Relaxed surfaces of ZnBe3Te4 (P-43m)

Miller indices refer to the conventional cell with roughly a = 5.7 Å. A slab's termination, or an adsorbate's site, needn't be the most stable one. Unless it was free, the lattice is the bulk crystal's, which may come from another functional.

A (331) slab (24 Be, 32 Te and 8 Zn atoms), relaxed in r2SCAN+rVV10 with the first 27 atoms held:
64
Lattice="8.1368 0 0 4.0684 17.7337 0 0 0 23.8931" pbc="T T F"
Te 2.112 2.28 9.821
Te 6.024 2.28 9.821
Te 4.068 11.236 9.922
Be 4.068 3.733 10.163
Zn 8.137 3.733 10.163
Be 6.103 12.6 10.163
Be 10.171 12.6 10.163
Te 2.112 7.88 11.141
Te 6.024 7.88 11.141
Te 8.137 16.872 11.09
Te 4.068 16.836 11.242
Be 2.034 0.467 11.483
Be 6.103 0.467 11.483
Be 4.068 9.334 11.483
Zn 8.137 9.334 11.483
Te 4.068 4.738 12.41
Te 6.024 13.48 12.461
Te 10.249 13.48 12.461
Te 8.137 4.703 12.562
Be 2.034 6.067 12.803
Be 6.103 6.067 12.803
Be 4.068 14.934 12.803
Zn 8.137 14.934 12.803
Te 4.068 10.339 13.73
Te 1.956 1.346 13.78
Te 6.181 1.346 13.78
Te 8.137 10.303 13.882
Te 8.137 0.054 7.021
Te 6.225 8.654 7.093
Te 10.049 8.654 7.093
Te 8.137 17.532 7.148
Be 2.058 0.803 7.925
Be 6.079 0.803 7.925
Zn 4.068 9.679 7.871
Be 8.137 9.678 7.992
Te 8.137 5.57 8.401
Te 4.068 5.477 8.489
Te 6.187 14.287 8.472
Te 10.087 14.287 8.472
Be 2.04 6.817 8.75
Be 6.097 6.817 8.75
Zn 4.068 15.734 8.703
Be 8.137 15.662 8.779
Te 8.137 11.279 9.808
Be 8.137 2.804 14.162
Zn 4.068 2.86 14.212
Be 6.095 11.69 14.154
Be 10.179 11.69 14.154
Be 8.137 8.209 14.923
Be 6.109 17.075 14.939
Be 10.165 17.075 14.939
Zn 4.068 8.219 15.023
Te 1.933 6.891 15.245
Te 6.203 6.891 15.245
Te 4.068 15.907 15.179
Te 8.137 15.957 15.482
Be 8.137 13.669 16.197
Be 2.001 4.737 16.28
Be 6.136 4.737 16.28
Zn 4.068 13.604 16.282
Te 8.137 3.487 16.559
Te 6.227 12.345 16.55
Te 10.047 12.345 16.55
Te 4.068 3.679 16.765
